Relaxed structures from a DFT study of these cases:
- tetrakis(dimethylamido)hafnium adsorbed on a full inhibitor layer of butylphosphonic acid (bound by BuPO3H2 → PC4H10O3* + ½ H2; 5.9 per nm²) on bare Mo(110)
- the reaction [C4H9O3P]H* + Hf(NMe2)4 → [C4H9O3P]Hf(NMe2)3* + HNMe2 (Hf(NMe2)4 = tetrakis(dimethylamido)hafnium) at a full inhibitor layer of butylphosphonic acid (bound by BuPO3H2 → PC4H10O3* + ½ H2; 5.9 per nm²) on bare Mo(110)
- the reaction Hf(NMe2)4 → Hf(NMe2)3* + NMe2* (Hf(NMe2)4 = tetrakis(dimethylamido)hafnium) at a full inhibitor layer of butylphosphonic acid (bound by BuPO3H2 → PC4H10O3* + ½ H2; 5.9 per nm²) on bare Mo(110)
- the reaction Hf(NMe2)4 → C8H23HfN4* + H* (by C-H scission; Hf(NMe2)4 = tetrakis(dimethylamido)hafnium) at a full inhibitor layer of butylphosphonic acid (bound by BuPO3H2 → PC4H10O3* + ½ H2; 5.9 per nm²) on bare Mo(110)
- tetrakis(dimethylamido)hafnium adsorbed on a full inhibitor layer of butylphosphonic acid (bound by BuPO3H2 → PC4H10O3* + ½ H2; 5.9 per nm²), less one molecule per cell, on bare Mo(110)
- the reaction [C4H9O3P]H* + Hf(NMe2)4 → [C4H9O3P]Hf(NMe2)3* + HNMe2 (Hf(NMe2)4 = tetrakis(dimethylamido)hafnium) at a full inhibitor layer of butylphosphonic acid (bound by BuPO3H2 → PC4H10O3* + ½ H2; 5.9 per nm²), less one molecule per cell, on bare Mo(110)
- the reaction Hf(NMe2)4 → C8H23HfN4* + H* (by C-H scission; Hf(NMe2)4 = tetrakis(dimethylamido)hafnium) at a full inhibitor layer of butylphosphonic acid (bound by BuPO3H2 → PC4H10O3* + ½ H2; 5.9 per nm²), less one molecule per cell, on bare Mo(110)
- the reaction Hf(NMe2)4 → Hf(NMe2)3* + NMe2* (Hf(NMe2)4 = tetrakis(dimethylamido)hafnium) at a full inhibitor layer of butylphosphonic acid (bound by BuPO3H2 → PC4H10O3* + ½ H2; 5.9 per nm²), less one molecule per cell, on bare Mo(110)

They can include metastable forms and reference structures, such as a clean host or a free molecule. Learned potentials proposed many of the starting structures, and made any amorphous part.

A slab (C44H114HfMo88N4O27P9), relaxed in r2SCAN+rVV10 with the first 44 atoms held:
287
Lattice="12.9631 0 0 -6.1003 11.8623 0 0 0 35" pbc="T T F"
Mo 6.482 0 6
Mo 9.15 0.539 6
Mo 11.819 1.078 6
Mo 1.525 1.618 6
Mo 4.194 2.157 6
Mo 6.863 2.696 6
Mo 9.532 3.235 6
Mo -0.762 3.774 6
Mo 1.906 4.314 6
Mo 4.575 4.853 6
Mo 7.244 5.392 6
Mo -3.05 5.931 6
Mo -0.381 6.47 6
Mo 2.288 7.01 6
Mo 4.957 7.549 6
Mo 7.625 8.088 6
Mo -2.669 8.627 6
Mo 0 9.166 6
Mo 2.669 9.706 6
Mo 5.338 10.245 6
Mo -4.957 10.784 6
Mo -2.288 11.323 6
Mo 0 0 8.223
Mo 2.669 0.539 8.223
Mo 5.338 1.078 8.223
Mo 8.007 1.618 8.223
Mo 10.676 2.157 8.223
Mo 0.381 2.696 8.223
Mo 3.05 3.235 8.223
Mo 5.719 3.774 8.223
Mo 8.388 4.314 8.223
Mo -1.906 4.853 8.223
Mo 0.763 5.392 8.223
Mo 3.431 5.931 8.223
Mo 6.1 6.47 8.223
Mo 8.769 7.01 8.223
Mo -1.525 7.549 8.223
Mo 1.144 8.088 8.223
Mo 3.813 8.627 8.223
Mo 6.482 9.166 8.223
Mo -3.813 9.706 8.223
Mo -1.144 10.245 8.223
Mo 1.525 10.784 8.223
Mo 4.194 11.323 8.223
Mo 6.495 0.003 10.441
Mo 11.815 1.087 10.439
Mo -0.395 6.47 10.445
Mo 2.288 6.991 10.438
Mo -2.676 8.62 10.447
Mo 2.674 9.71 10.444
Mo -2.29 11.343 10.423
Mo 9.144 0.531 10.479
Mo 1.535 1.628 10.46
Mo 4.204 2.167 10.475
Mo 6.867 2.7 10.456
Mo 9.53 3.237 10.45
Mo -0.763 3.774 10.457
Mo 1.9 4.306 10.475
Mo 4.567 4.848 10.464
Mo 7.244 5.389 10.452
Mo -3.046 5.935 10.478
Mo 4.967 7.552 10.467
Mo 7.623 8.095 10.456
Mo 0.002 9.16 10.453
Mo 5.338 10.242 10.453
Mo -4.968 10.776 10.461
Mo 1.139 8.072 12.528
Mo -1.127 10.256 12.49
Mo 2.66 0.573 12.587
Mo 5.359 1.069 12.61
Mo 8.036 1.556 12.583
Mo 10.68 2.188 12.618
Mo 0.368 2.667 12.628
Mo 5.75 3.786 12.62
Mo -1.942 4.918 12.59
Mo 0.735 5.396 12.604
Mo 3.453 5.878 12.611
Mo 6.064 6.511 12.583
Mo 8.752 7.026 12.588
Mo 3.819 8.623 12.566
Mo -3.814 9.732 12.579
Mo 4.197 11.319 12.605
Mo -6.067 11.841 12.553
Mo 3.054 3.23 12.676
Mo 8.399 4.272 12.653
Mo -1.513 7.572 12.74
Mo 6.48 9.166 12.742
Mo 1.514 10.739 12.728
O -1.206 9.123 14.382
O 7.844 0.203 14.492
O 2.878 1.603 14.544
O 1.267 9.229 14.496
O 6.802 10.633 14.461
O 3.221 4.928 14.618
O -1.839 6.343 14.62
O 6.179 7.855 14.604
O 10.787 2.526 14.748
O 3.712 8.212 14.732
O 5.287 1.025 14.813
O 0.318 2.365 14.832
O 8.367 3.944 14.795
O 5.855 3.957 14.765
O 0.743 5.323 14.767
O 8.682 6.871 14.762
O -3.73 10.156 14.795
O 4.145 11.495 14.845
P -0.02 9.382 15.327
H 1.02 1.02 15.403
H 2.744 7.448 15.427
H -0.289 11.608 15.363
P 8.964 0.119 15.538
H -0.343 4.774 15.528
P 2.069 5.36 15.531
H 7.582 6.287 15.519
P -2.972 6.797 15.548
P 5.019 8.234 15.533
H -3.004 8.963 15.549
H 4.86 10.408 15.549
P -5.008 10.661 15.475
P 4.027 1.497 15.553
H 9.628 2.142 15.553
P -0.939 2.712 15.624
H 4.773 3.488 15.585
P 7.113 4.197 15.609
O 1.177 0.25 16.029
O -0.138 10.789 15.956
O -0.898 4.17 16.148
O 7.074 5.658 16.143
O 2.281 6.794 16.075
O 9.101 1.529 16.176
O 4.239 2.881 16.218
O -2.756 8.211 16.17
O 5.163 9.646 16.161
H -0.353 7.383 16.58
H 1.641 3.414 16.832
H 9.602 4.817 16.816
H 4.663 6.225 16.773
C 0.014 8.381 16.826
H 7.491 8.741 16.816
H 2.239 10.013 16.769
H -2.631 11.358 16.779
H 11.563 0.77 16.925
H 6.704 2.246 16.9
C 3.839 0.487 17.036
C 4.977 7.238 17.03
C 7.839 9.752 17.034
C 2.636 10.994 17.028
C 7.049 3.253 17.139
C 1.996 4.421 17.061
C 9.946 5.823 17.06
H 1.069 8.241 17.06
C 11.936 1.771 17.154
H 4.88 0.338 17.339
H -1.969 5.703 17.34
H 6.018 7.143 17.343
H -4.075 9.627 17.318
H 3.67 10.81 17.338
H 3.036 4.303 17.369
H 0.011 1.637 17.469
H 8.086 3.141 17.464
H -1.726 9.226 17.823
H 5.209 4.076 17.944
H 0.17 5.228 17.917
H 3.125 7.973 17.903
H 2.044 1.247 17.984
H 10.119 2.594 18.004
H 8.135 6.605 17.961
C -0.69 8.979 18.049
H 6.062 10.563 17.981
H 0.845 11.765 17.976
C 3.099 1.1 18.22
C 1.21 5.061 18.204
C 9.179 6.435 18.232
C 4.166 7.812 18.192
C 7.108 10.374 18.221
C 1.907 11.639 18.203
C 11.156 2.416 18.297
C 6.231 3.873 18.27
H -0.203 9.916 18.325
H 8.41 0.778 18.376
H 3.515 2.087 18.44
H 1.635 6.043 18.432
H -1.375 3.393 18.53
H -3.36 7.412 18.477
H 4.569 8.789 18.471
H -5.407 11.343 18.458
H 6.664 4.837 18.552
H -1.108 7.069 18.942
H 3.821 5.897 19.107
H 5.774 1.982 19.178
H 0.849 3.191 19.202
H 8.857 4.537 19.192
C -0.65 8.02 19.232
H 6.785 8.478 19.181
H -3.265 11.077 19.227
H 10.755 0.551 19.281
H 1.707 9.79 19.297
C 1.253 4.18 19.449
C 4.216 6.878 19.396
C 7.191 9.462 19.441
C 3.23 0.211 19.453
C 11.183 1.529 19.535
C 6.192 2.95 19.481
C 9.233 5.531 19.46
H 0.393 7.782 19.473
C 2.075 10.807 19.471
H 4.293 0.064 19.677
H 2.298 4.009 19.732
H 5.262 6.704 19.675
H -4.719 9.287 19.696
H 3.146 10.698 19.686
H 12.224 1.333 19.818
H 7.217 2.741 19.811
H -2.685 5.381 19.756
H -2.395 8.805 20.248
H 4.367 3.759 20.313
H 7.403 6.284 20.341
H 2.399 7.591 20.34
H 9.394 2.346 20.429
H -0.549 4.962 20.366
H 5.4 10.194 20.417
H 1.461 0.947 20.468
C -1.349 8.571 20.465
H 0.305 11.545 20.484
C 5.385 3.524 20.634
C 0.494 4.766 20.63
C 8.437 6.082 20.634
C 3.448 7.412 20.594
C 2.523 0.787 20.671
C 10.43 2.134 20.708
C 6.454 10.017 20.65
C 1.374 11.418 20.676
H -0.873 9.493 20.809
H 7.882 0.541 20.908
H 2.95 1.754 20.95
H 3.866 8.361 20.94
H 10.88 3.079 21.023
H 5.832 4.451 21.004
H 0.933 5.713 20.952
H 8.862 7.022 20.995
H 6.882 10.969 20.971
H -1.331 7.856 21.291
H 3.474 6.709 21.428
H 2.602 0.122 21.535
H 5.32 2.833 21.476
H 0.5 4.086 21.485
H 8.411 5.381 21.471
H 6.498 9.327 21.496
H 10.413 1.465 21.571
H 1.482 10.792 21.564
H 8.006 2.585 22.233
H 3.018 3.964 22.367
H 6.055 6.123 22.655
H 6.69 1.909 23.199
H 9.393 4.404 23.219
H 7.09 7.453 23.188
H 5.324 7.654 23.15
H 3.955 1.758 23.313
C 7.671 2.388 23.262
H 3.324 5.435 23.309
C 3.142 4.361 23.386
C 6.132 6.943 23.381
H 8.372 1.656 23.695
H 2.18 4.222 23.904
N 7.61 3.602 24.043
N 4.224 3.718 24.091
C 8.919 4.203 24.192
C 3.998 2.298 24.271
H 8.851 5.156 24.727
N 6.041 6.444 24.739
H 3.056 2.098 24.804
H 9.607 3.551 24.754
H 4.804 1.847 24.865
Hf 5.949 4.424 24.904
H 7.086 8.051 25.634
H 5.328 8.24 25.595
C 6.135 7.502 25.717
H 6.068 7.09 26.726
N 5.974 3.977 26.887
H 8.047 3.687 27.043
H 3.887 4.14 27.075
C 7.148 3.635 27.661
C 4.764 3.896 27.681
H 7.084 2.616 28.071
H 4.615 2.888 28.097
H 7.284 4.318 28.513
H 4.789 4.596 28.529

A slab (C44H114HfMo88N4O27P9), relaxed in r2SCAN+rVV10 with the first 44 atoms held:
287
Lattice="12.9631 0 0 -6.1003 11.8623 0 0 0 35" pbc="T T F"
Mo 6.482 0 6
Mo 9.15 0.539 6
Mo 11.819 1.078 6
Mo 1.525 1.618 6
Mo 4.194 2.157 6
Mo 6.863 2.696 6
Mo 9.532 3.235 6
Mo -0.762 3.774 6
Mo 1.906 4.314 6
Mo 4.575 4.853 6
Mo 7.244 5.392 6
Mo -3.05 5.931 6
Mo -0.381 6.47 6
Mo 2.288 7.01 6
Mo 4.957 7.549 6
Mo 7.625 8.088 6
Mo -2.669 8.627 6
Mo 0 9.166 6
Mo 2.669 9.706 6
Mo 5.338 10.245 6
Mo -4.957 10.784 6
Mo -2.288 11.323 6
Mo 0 0 8.223
Mo 2.669 0.539 8.223
Mo 5.338 1.078 8.223
Mo 8.007 1.618 8.223
Mo 10.676 2.157 8.223
Mo 0.381 2.696 8.223
Mo 3.05 3.235 8.223
Mo 5.719 3.774 8.223
Mo 8.388 4.314 8.223
Mo -1.906 4.853 8.223
Mo 0.763 5.392 8.223
Mo 3.431 5.931 8.223
Mo 6.1 6.47 8.223
Mo 8.769 7.01 8.223
Mo -1.525 7.549 8.223
Mo 1.144 8.088 8.223
Mo 3.813 8.627 8.223
Mo 6.482 9.166 8.223
Mo -3.813 9.706 8.223
Mo -1.144 10.245 8.223
Mo 1.525 10.784 8.223
Mo 4.194 11.323 8.223
Mo 6.495 0.002 10.443
Mo 11.815 1.087 10.438
Mo -0.395 6.47 10.446
Mo 2.287 6.991 10.437
Mo -2.676 8.619 10.447
Mo 2.675 9.711 10.446
Mo -2.29 11.342 10.423
Mo 9.145 0.532 10.48
Mo 1.534 1.629 10.461
Mo 4.205 2.167 10.474
Mo 6.865 2.698 10.456
Mo 9.531 3.237 10.452
Mo -0.764 3.774 10.458
Mo 1.899 4.306 10.474
Mo 4.567 4.849 10.464
Mo 7.244 5.389 10.451
Mo -3.045 5.934 10.478
Mo 4.968 7.553 10.466
Mo 7.624 8.097 10.456
Mo 0.002 9.16 10.455
Mo 5.337 10.242 10.455
Mo -4.967 10.777 10.462
Mo 1.14 8.073 12.53
Mo -1.131 10.257 12.49
Mo 2.662 0.577 12.587
Mo 5.357 1.066 12.613
Mo 8.039 1.557 12.584
Mo 10.682 2.188 12.62
Mo 0.366 2.667 12.631
Mo 5.751 3.788 12.621
Mo 8.395 4.269 12.649
Mo -1.943 4.921 12.592
Mo 0.728 5.395 12.603
Mo 3.453 5.879 12.605
Mo 6.063 6.515 12.583
Mo 8.751 7.031 12.586
Mo 3.816 8.621 12.568
Mo -3.816 9.731 12.583
Mo 4.198 11.321 12.607
Mo -6.067 11.842 12.554
Mo 3.056 3.232 12.672
Mo -1.517 7.571 12.739
Mo 6.48 9.169 12.743
Mo 1.514 10.738 12.725
O -1.211 9.122 14.381
O 7.845 0.204 14.489
O 1.261 9.229 14.494
O 6.806 10.636 14.465
O 2.875 1.589 14.551
O 3.218 4.936 14.613
O -1.846 6.338 14.617
O 6.179 7.865 14.606
O 3.715 8.241 14.742
O 5.289 1.028 14.819
O 0.322 2.369 14.835
O 10.789 2.529 14.753
O 5.854 3.947 14.763
O 8.366 3.945 14.794
O 0.742 5.342 14.769
O 8.677 6.874 14.758
O -3.729 10.154 14.799
O 4.147 11.5 14.843
P -0.025 9.382 15.326
H 1.033 1.015 15.413
H 2.751 7.461 15.429
H -0.292 11.611 15.362
P 8.965 0.12 15.534
H -0.339 4.78 15.53
P 2.071 5.372 15.529
H 7.575 6.29 15.508
P -2.978 6.793 15.544
P 5.024 8.251 15.538
P -5.005 10.659 15.482
P 4.026 1.496 15.559
H 9.629 2.143 15.558
P -0.935 2.715 15.628
H 4.768 3.487 15.583
P 7.11 4.198 15.605
H -3.003 8.96 15.551
H 4.874 10.421 15.557
O 1.177 0.248 16.041
O -0.142 10.789 15.953
O 7.062 5.661 16.13
O 2.29 6.804 16.075
O 9.099 1.528 16.177
O 4.23 2.884 16.217
O -0.892 4.173 16.15
O -2.757 8.205 16.169
O 5.179 9.661 16.17
H -0.359 7.384 16.578
H 2.236 10.009 16.749
H 1.643 3.424 16.827
H 9.6 4.81 16.804
H 4.667 6.241 16.774
C 0.008 8.382 16.825
H 7.502 8.738 16.825
H -2.626 11.362 16.798
H 11.572 0.773 16.932
H 6.693 2.255 16.91
C 3.845 0.492 17.049
C 4.983 7.252 17.034
C 7.848 9.75 17.042
C 2.636 10.986 17.016
C 7.046 3.262 17.14
C 1.995 4.432 17.058
C 9.94 5.815 17.051
H 1.063 8.242 17.06
C 11.938 1.777 17.161
H 4.888 0.345 17.347
H -1.974 5.698 17.329
H 6.023 7.155 17.347
H -4.064 9.628 17.322
H 3.668 10.796 17.325
H 3.035 4.314 17.369
H 0.012 1.649 17.48
H 8.082 3.146 17.465
H -1.733 9.233 17.816
H 5.209 4.096 17.939
H 0.163 5.229 17.91
H 3.135 8.007 17.895
H 2.053 1.251 18.006
H 10.114 2.597 17.998
H 8.128 6.578 17.969
C -0.699 8.981 18.046
H 6.075 10.559 18.001
H 0.847 11.751 17.976
C 3.111 1.111 18.234
C 1.203 5.069 18.199
C 9.176 6.418 18.23
C 4.169 7.824 18.194
C 7.122 10.37 18.234
C 1.91 11.62 18.199
C 11.148 2.42 18.299
C 6.233 3.901 18.263
H -0.209 9.916 18.326
H 8.416 0.757 18.384
H 3.524 2.103 18.441
H 1.621 6.054 18.426
H -1.385 3.397 18.537
H 6.666 4.871 18.524
H -3.371 7.4 18.473
H 4.585 8.79 18.492
H -5.391 11.338 18.471
H -1.128 7.071 18.934
H 3.791 5.898 19.06
H 5.773 2.034 19.223
H 0.858 3.198 19.2
H 8.883 4.515 19.186
C -0.667 8.02 19.227
H 6.8 8.473 19.198
H 10.74 0.555 19.281
H 1.712 9.756 19.264
H -3.258 11.105 19.272
C 1.249 4.192 19.446
C 4.185 6.868 19.381
C 3.258 0.236 19.475
C 11.164 1.533 19.538
C 6.202 3.006 19.495
C 9.257 5.51 19.451
H 0.372 7.776 19.472
C 7.212 9.456 19.453
C 2.082 10.77 19.453
H 4.325 0.073 19.674
H 2.294 4.033 19.738
H -2.654 5.366 19.726
H 5.222 6.68 19.684
H -4.697 9.278 19.699
H 3.152 10.656 19.664
H 12.203 1.339 19.831
H 7.23 2.799 19.818
H -2.414 8.811 20.238
H 4.39 3.844 20.329
H -0.573 4.945 20.349
H 2.365 7.633 20.276
H 9.362 2.337 20.43
H 7.439 6.236 20.374
H 5.431 10.188 20.449
H 1.531 1.019 20.529
C -1.37 8.572 20.459
H 0.314 11.497 20.475
C 5.413 3.618 20.643
C 0.473 4.773 20.619
C 8.482 6.048 20.644
C 3.387 7.38 20.57
C 2.595 0.837 20.706
C 10.4 2.134 20.708
C 6.489 10.015 20.67
C 1.382 11.363 20.665
H -0.892 9.49 20.808
H 7.892 0.483 20.911
H 0.89 5.732 20.934
H 3.051 1.796 20.967
H 10.843 3.082 21.024
H 5.868 4.553 20.983
H 8.901 6.993 20.998
H 3.838 8.281 20.995
H 6.919 10.971 20.979
H -1.359 7.854 21.282
H 3.326 6.63 21.361
H 5.363 2.949 21.503
H 0.489 4.101 21.481
H 8.483 5.342 21.478
H 6.546 9.331 21.519
H 1.487 10.727 21.547
H 2.682 0.178 21.573
H 10.387 1.463 21.57
H 7.6 2.408 22.16
H 6.242 6.904 22.385
H 5.538 1.012 22.514
H 3.724 4.184 22.687
H 4.698 6.438 23.115
H 2.329 3.246 23.23
C 7.659 2.462 23.258
C 5.718 6.753 23.343
H 2.317 5.016 23.365
H 8.188 3.386 23.509
C 2.954 4.123 23.466
C 5.655 1.191 23.595
H 8.281 1.617 23.59
H 8.365 6.349 23.692
H 5.656 7.738 23.835
N 6.347 2.433 23.869
H 6.2 0.326 24.002
H 4.656 1.2 24.04
N 6.381 5.777 24.178
C 7.707 6.213 24.563
N 3.55 4.024 24.782
Hf 5.581 4.028 24.878
H 7.679 7.174 25.101
H 8.18 5.481 25.226
H 1.913 3.046 25.694
C 2.554 3.931 25.824
H 1.891 4.81 25.834
H 7.087 1.936 26.809
N 6.16 3.808 26.808
H 3.031 3.857 26.803
H 5.343 5.724 27.125
C 6.883 2.762 27.491
C 5.875 4.936 27.673
H 7.845 3.124 27.886
H 6.794 5.386 28.078
H 6.314 2.367 28.346
H 5.244 4.649 28.528

A slab (C40H104HfMo88N4O24P8), relaxed in r2SCAN+rVV10 with the first 44 atoms held:
269
Lattice="12.9631 0 0 -6.1003 11.8623 0 0 0 35" pbc="T T F"
Mo 6.482 0 6
Mo 9.15 0.539 6
Mo 11.819 1.078 6
Mo 1.525 1.618 6
Mo 4.194 2.157 6
Mo 6.863 2.696 6
Mo 9.532 3.235 6
Mo -0.762 3.774 6
Mo 1.906 4.314 6
Mo 4.575 4.853 6
Mo 7.244 5.392 6
Mo -3.05 5.931 6
Mo -0.381 6.47 6
Mo 2.288 7.01 6
Mo 4.957 7.549 6
Mo 7.625 8.088 6
Mo -2.669 8.627 6
Mo 0 9.166 6
Mo 2.669 9.706 6
Mo 5.338 10.245 6
Mo -4.957 10.784 6
Mo -2.288 11.323 6
Mo 0 0 8.223
Mo 2.669 0.539 8.223
Mo 5.338 1.078 8.223
Mo 8.007 1.618 8.223
Mo 10.676 2.157 8.223
Mo 0.381 2.696 8.223
Mo 3.05 3.235 8.223
Mo 5.719 3.774 8.223
Mo 8.388 4.314 8.223
Mo -1.906 4.853 8.223
Mo 0.763 5.392 8.223
Mo 3.431 5.931 8.223
Mo 6.1 6.47 8.223
Mo 8.769 7.01 8.223
Mo -1.525 7.549 8.223
Mo 1.144 8.088 8.223
Mo 3.813 8.627 8.223
Mo 6.482 9.166 8.223
Mo -3.813 9.706 8.223
Mo -1.144 10.245 8.223
Mo 1.525 10.784 8.223
Mo 4.194 11.323 8.223
Mo 4.199 2.151 10.449
Mo 4.569 4.865 10.421
Mo 7.242 5.376 10.438
Mo 2.286 7.01 10.439
Mo 4.95 7.549 10.447
Mo 7.632 8.091 10.429
Mo -2.666 8.619 10.444
Mo 5.347 10.247 10.442
Mo -2.285 11.327 10.443
Mo 6.491 0.008 10.49
Mo 9.155 0.532 10.503
Mo 11.816 1.08 10.468
Mo 1.524 1.613 10.451
Mo 6.879 2.699 10.484
Mo 9.526 3.228 10.488
Mo -0.759 3.768 10.451
Mo 1.896 4.317 10.464
Mo 9.917 5.912 10.462
Mo -0.39 6.474 10.457
Mo -0.001 9.166 10.478
Mo 2.668 9.723 10.469
Mo -4.956 10.793 10.454
Mo 5.72 3.821 12.517
Mo 8.787 6.979 12.486
Mo 2.723 0.597 12.587
Mo 5.262 1.119 12.641
Mo 0.423 2.664 12.631
Mo 3.004 3.3 12.558
Mo -1.901 4.878 12.585
Mo 0.736 5.43 12.622
Mo 3.48 5.915 12.594
Mo 6.023 6.456 12.572
Mo 1.149 8.093 12.569
Mo 3.804 8.616 12.596
Mo 6.561 9.104 12.555
Mo -3.87 9.71 12.611
Mo -1.142 10.282 12.553
Mo 4.264 11.29 12.639
Mo 6.873 11.796 12.637
Mo 8.059 1.584 12.666
Mo 10.743 2.192 12.674
Mo 8.363 4.308 12.74
Mo -1.586 7.549 12.736
Mo 1.464 10.796 12.757
O 5.495 2.603 14.411
O 6.411 7.815 14.395
O -1.375 8.962 14.406
O 8.469 5.861 14.467
O 7.897 0.055 14.64
O 8.009 2.947 14.577
O 3.306 4.901 14.559
O -1.99 6.102 14.602
O 1.127 9.147 14.581
O 0.583 2.441 14.833
O 4.002 8.445 14.833
O -3.844 9.948 14.799
O 4.244 11.339 14.755
O 2.497 0.642 14.908
H 1.854 1.424 14.94
O 11 2.416 14.882
O 0.849 5.436 14.863
O -5.88 11.517 14.955
H -0.494 11.341 15.165
P 6.664 3.028 15.312
H 6.965 5.15 15.27
P -0.198 9.261 15.339
P 9.66 6.22 15.385
P 5.393 8.288 15.447
H -3.59 8.441 15.429
P -4.451 11.21 15.376
P 2.233 5.421 15.519
H 3.02 7.51 15.453
H 6.095 10.387 15.526
P 3.017 11.719 15.558
P -0.678 2.638 15.678
H -0.163 4.725 15.66
H 9.9 1.812 15.761
O 6.473 4.508 15.834
O -0.442 10.712 15.931
O -3.523 7.637 16.016
O 2.551 6.846 16.066
O 5.883 9.605 16.117
O -0.655 4.076 16.283
O 9.368 1.188 16.353
H -0.463 7.211 16.382
H 6.679 1.028 16.518
H 9.483 4.152 16.475
H 5.021 6.216 16.547
H 2.449 9.61 16.484
H 11.979 0.603 16.828
C 6.573 2.072 16.814
H 1.913 3.456 16.832
C 9.667 5.17 16.838
C 5.439 7.178 16.846
C -0.204 8.201 16.777
H 4.414 2.137 16.93
C 2.811 10.548 16.905
C 2.29 4.46 17.041
H 6.509 7.019 17.019
C -0.661 1.597 17.142
H 0.832 8.121 17.112
C -4.112 11.195 17.145
H -2.264 5.168 17.191
H 3.848 10.363 17.208
H -3.048 10.925 17.187
H 3.357 4.36 17.264
H 0.387 1.515 17.444
H 7.445 2.316 17.426
H 1.936 0.369 17.489
C 5.275 2.268 17.597
H -2.152 8.69 17.593
H 7.689 5.379 17.707
H 8.092 9.255 17.708
H 0.944 11.09 17.84
H 0.51 5.267 17.949
H 3.716 7.868 17.949
C -1.12 8.591 17.939
H 10.483 2.394 17.998
H 5.226 3.293 17.984
C 8.733 5.53 17.994
H 6.973 10.567 17.993
C 4.784 7.711 18.117
C -4.934 10.293 18.055
C 1.996 11 18.113
C 1.555 5.104 18.219
H 8.848 6.59 18.249
H 5.155 0.261 18.333
C 11.476 2.089 18.329
H -0.817 9.564 18.34
H 8.425 0.134 18.429
H 1.987 6.091 18.416
H 5.215 8.686 18.367
H -1.296 6.559 18.596
C 5.183 1.274 18.75
H -1.016 2.974 18.769
H 10.891 0.108 18.902
H 8.955 3.615 18.937
C -1.042 7.532 19.033
H 1.829 9.031 18.971
H 3.047 1.461 19.062
H 4.565 5.784 19.057
C 9.048 4.67 19.215
H 1.302 3.239 19.272
C 4.987 6.77 19.296
C 2.133 10.036 19.286
C 11.331 0.993 19.379
H 6.1 1.331 19.351
H 6.061 6.613 19.441
H -0.002 7.445 19.366
C 1.607 4.27 19.495
H 10.1 4.814 19.493
C -4.478 10.383 19.504
C 3.974 1.498 19.64
H 3.189 9.954 19.567
H -3.424 10.095 19.578
H 12.326 0.689 19.724
H -4.529 11.426 19.835
H 2.642 4.207 19.852
H -2.993 7.824 19.935
H 4.016 2.472 20.129
H 7.606 8.478 20.056
H 9.445 1.617 20.248
H 7.109 4.728 20.178
C -1.941 7.795 20.23
H 0.249 10.544 20.234
H -0.332 4.836 20.28
H 3.912 0.739 20.423
C 8.152 4.951 20.412
C 7.629 9.512 20.413
H 6.596 9.873 20.427
H 3.279 7.36 20.501
C 1.31 10.467 20.491
C 10.472 1.413 20.564
C 0.716 4.836 20.592
C 4.369 7.305 20.579
H 8.209 6 20.716
H -1.702 8.749 20.704
H 0.986 5.87 20.824
H 4.734 8.314 20.791
H 1.63 11.45 20.849
H 10.858 2.324 21.03
H -1.831 7.012 20.985
H 4.963 4.218 21.224
H 10.439 0.635 21.33
H 8.438 4.34 21.272
H 1.402 9.762 21.322
H 1.84 1.357 21.424
H 4.614 6.678 21.437
H 7.995 9.501 21.442
H 0.244 2.103 21.545
H 0.797 4.259 21.515
H -1.647 10.757 21.696
H 0.447 0.383 21.924
C 0.918 1.375 22.021
H 5.725 2.872 22.087
C 5.181 3.81 22.226
H 2.919 5.272 22.229
H -3.308 10.967 22.272
C -2.265 10.919 22.593
H 5.858 4.527 22.715
H 6.289 0.17 22.865
N 3.978 3.597 22.992
C 3.231 4.825 23.183
H -2.147 10.026 23.227
N 4.211 0.264 23.283
N 1.202 1.709 23.401
C 5.596 0.243 23.716
H 3.822 5.581 23.724
Hf 3.178 1.925 23.839
H -0.666 2.611 23.813
H 2.321 4.641 23.767
H 12.382 0.883 24.181
C -0.001 1.818 24.191
H 5.846 1.16 24.264
H -0.295 11.259 24.387
H 0.247 2.052 25.228
N 3.306 2.175 25.851
H 3.887 4.183 25.98
H 2.786 0.148 26.071
C 3.704 3.325 26.63
C 3.073 1.01 26.683
H 4.627 3.132 27.199
H 3.969 0.725 27.254
H 2.263 1.184 27.406
H 2.93 3.608 27.358
